Relaxed structures: PbZrO3/La0.5Y0.5ScO3 on LaScO3(001)

Each layer is strained to the substrate's lattice, and an alloy is one ordered cell. In a superlattice, the layers' middles were held while the interfaces relaxed.

Bulk PbZrO3, strained in its (001) plane, started from a⁻a⁻c⁻ tilts (PbZrO3), relaxed in r2SCAN:
{"group": "C2/c", "cell": {"a": 10.176, "b": 5.733, "c": 5.733, "beta": 123.88}, "sites": [["O", "4e", 0, 0.2942, 0.25], ["O", "8f", 0.2339, 0.0544, 0.1799], ["Pb", "4e", 0, 0.2625, 0.75], ["Zr", "4d", 0.25, 0.25, 0.5]]}

A superlattice of the two layers (5 La, 72 O, 13 Pb, 11 Sc, 6 Y and 13 Zr atoms), relaxed in r2SCAN:
120
Lattice="5.733 0 0 0 5.733 0 0 0 49.1482" pbc="T T T"
O 4.108 1.286 0.477
O 4.547 4.052 0.515
O 0.55 0.302 1.998
Y 5.667 2.536 1.97
O 2.178 3.038 1.993
La 2.899 5.496 1.999
O 4.63 3.965 3.463
O 4.033 1.16 3.553
Sc 2.89 2.878 3.982
Sc 0.001 5.722 3.968
O 1.736 4.596 4.377
O 1.127 1.765 4.458
O 3.596 2.691 5.949
Y 0.077 3.155 5.944
O 5.159 5.387 5.946
La 2.827 0.274 5.95
O 1.114 1.764 7.42
O 1.716 4.587 7.504
Sc 0 0 7.923
Sc 2.866 2.866 7.923
O 4.017 1.146 8.343
O 4.619 3.969 8.426
O 0.576 0.341 9.904
Y 5.662 2.575 9.904
O 2.144 3.044 9.904
La 2.909 5.462 9.904
O 4.619 3.969 11.382
O 4.017 1.146 11.465
Sc 0 0 11.885
Sc 2.866 2.866 11.885
O 1.716 4.587 12.304
O 1.114 1.764 12.388
La 2.824 0.271 13.866
O 3.589 2.689 13.866
Y 0.071 3.158 13.866
O 5.157 5.392 13.866
O 1.113 1.758 15.337
O 1.71 4.583 15.434
Sc 5.729 0.007 15.856
Sc 2.86 2.86 15.858
O 3.993 1.126 16.253
O 4.607 3.97 16.394
O 0.572 0.345 17.841
O 2.145 3.045 17.846
La 2.905 5.453 17.834
Y 5.651 2.592 17.898
O 4.036 1.209 19.336
O 4.583 4.005 19.392
Sc 5.715 0.047 19.82
Sc 2.832 2.833 19.836
O 1.628 4.535 20.228
O 1.016 1.835 20.26
Y 0.051 3.228 21.726
Pb 2.794 0.12 21.761
O 3.548 2.85 21.864
O 5.248 5.462 21.86
O 1.06 1.783 23.379
O 1.543 4.462 23.443
Zr 2.87 2.88 23.835
Zr 5.691 0.082 23.863
O 3.978 1.171 24.221
O 4.501 4.084 24.204
O 2.484 2.916 25.971
Pb 5.7 2.902 25.97
Pb 2.901 5.645 26.033
O 0.371 5.726 25.968
O 4.022 1.165 27.839
O 4.555 4.048 27.812
Zr 0.011 0.023 28.08
Zr 2.845 2.871 28.074
O 1.161 1.704 28.35
O 1.692 4.567 28.355
Pb 2.881 0.108 30.207
O 3.223 2.822 30.196
Pb 5.71 2.993 30.212
O 5.376 5.664 30.195
O 1.158 1.707 32.066
O 1.709 4.574 32.066
Zr 0 0 32.312
Zr 2.866 2.866 32.312
O 4.024 1.159 32.557
O 4.575 4.026 32.557
O 0.351 0.051 34.416
Pb 0.012 2.765 34.416
O 2.516 2.918 34.416
Pb 2.854 5.631 34.416
O 4.024 1.159 36.275
O 4.575 4.026 36.275
Zr 0 0 36.521
Zr 2.866 2.866 36.521
O 1.158 1.707 36.766
O 1.709 4.574 36.766
Pb 2.879 0.102 38.625
O 3.217 2.815 38.625
Pb 5.721 2.968 38.625
O 5.382 5.682 38.625
O 1.147 1.716 40.481
O 1.712 4.583 40.481
Zr 2.863 2.866 40.723
Zr 5.728 5.727 40.731
O 4.023 1.165 40.968
O 4.568 4.031 40.965
O 0.354 0.091 42.827
Pb 0.007 2.707 42.826
O 2.496 2.937 42.822
Pb 2.842 5.603 42.826
O 4.061 1.214 44.652
O 4.522 4.076 44.662
Zr 2.864 2.842 44.911
Zr 5.711 5.695 44.944
O 1.153 1.72 45.142
O 1.712 4.596 45.144
O 5.422 0.158 47.036
Pb 0.01 2.658 47.039
O 3.139 2.963 47.041
Pb 2.825 5.619 47.006
O 1.097 1.794 48.943
O 1.809 4.682 48.929
Zr 2.837 2.845 49.118
Sc 0.023 5.684 49.134
